Relaxed point defects in WRu3 (P63/mmc)

Each is one defect in a periodic cell, named by the atoms that it adds and removes. Nearby atoms may have rearranged, and its site needn't be the most stable one. Unless it was free, the lattice is the bulk crystal's, which may come from another functional.

Mg in place of one W atom (MgRu36W11), relaxed in r2SCAN:
48
Lattice="8.2022 4.7355 0 -8.2022 4.7355 0 27.3407 0 8.6763" pbc="T T T"
Ru 4.094 0.793 1.085
Ru 8.202 3.149 1.085
Mg 0 3.157 1.085
Ru 2.765 3.165 1.088
W 5.468 3.157 1.101
Ru -1.39 5.548 1.088
Ru 1.39 5.548 1.081
Ru 4.108 5.529 1.085
Ru 6.827 5.493 1.088
Ru 9.578 5.493 1.081
W 2.734 7.893 1.068
Ru 5.437 7.901 1.081
W 8.199 1.578 3.248
W 5.47 6.311 3.248
W 10.938 6.317 3.248
Ru 10.94 1.579 3.251
Ru 4.109 3.949 3.256
Ru 6.834 3.938 3.256
Ru 9.568 3.942 3.251
Ru 12.3 3.949 3.251
Ru 15.059 3.933 3.283
Ru 8.203 6.339 3.283
Ru 13.664 6.32 3.256
Ru 9.547 8.67 3.283
W 19.138 7.893 5.326
Ru 17.763 0.784 5.423
Ru 13.67 3.167 5.423
Ru 19.135 3.156 5.4
W 21.873 3.157 5.423
Ru 12.301 5.522 5.445
Ru 15.04 5.522 5.4
Ru 17.78 5.52 5.423
Ru 20.504 5.528 5.445
Ru 23.241 5.528 5.4
Ru 16.408 7.892 5.445
W 16.404 3.157 5.519
Ru 21.879 1.584 7.59
W 24.605 1.581 7.598
Ru 17.773 3.942 7.594
Ru 20.507 3.938 7.59
Ru 23.231 3.949 7.59
Ru 25.995 3.934 7.562
Ru 28.686 3.933 7.562
Ru 19.138 6.339 7.562
W 21.871 6.311 7.598
Ru 24.602 6.315 7.594
W 27.344 6.314 7.598
Ru 23.242 8.685 7.594

Mg in place of one Ru atom (MgRu35W12), relaxed in r2SCAN:
48
Lattice="8.2022 4.7355 0 -8.2022 4.7355 0 27.3407 0 8.6763" pbc="T T T"
Ru 4.089 0.792 1.082
W -0.087 3.177 1.088
Mg 2.734 3.208 1.085
W 5.555 3.177 1.081
Ru 8.213 3.165 1.091
Ru -1.372 5.529 1.084
Ru 1.345 5.541 1.084
Ru 4.123 5.541 1.085
Ru 6.84 5.529 1.085
Ru 9.581 5.528 1.087
W 2.734 7.898 1.085
Ru 5.457 7.901 1.078
Ru 10.934 1.574 3.233
Ru 12.302 3.946 3.246
Ru 8.209 6.318 3.234
W 8.197 1.579 3.261
Ru 4.105 3.939 3.281
Ru 6.845 3.945 3.259
Ru 9.568 3.947 3.255
Ru 15.028 3.949 3.252
W 5.475 6.317 3.253
Ru 13.668 6.311 3.257
Ru 9.566 8.683 3.289
W 10.939 6.281 3.371
Ru 17.766 0.781 5.434
W 21.875 3.15 5.429
Ru 13.671 3.153 5.413
W 16.404 3.161 5.423
Ru 19.138 3.153 5.433
Ru 12.304 5.507 5.433
Ru 15.038 5.52 5.421
Ru 17.77 5.52 5.425
Ru 20.505 5.507 5.412
Ru 23.245 5.516 5.411
Ru 16.404 7.887 5.423
W 19.136 7.885 5.416
W 21.87 6.281 7.474
Ru 21.875 1.574 7.613
W 24.611 1.579 7.584
Ru 17.781 3.949 7.594
Ru 20.507 3.946 7.599
Ru 23.24 3.947 7.59
Ru 25.963 3.945 7.587
Ru 28.704 3.939 7.564
Ru 19.141 6.311 7.588
Ru 24.599 6.318 7.612
W 27.334 6.317 7.593
Ru 23.242 8.683 7.556
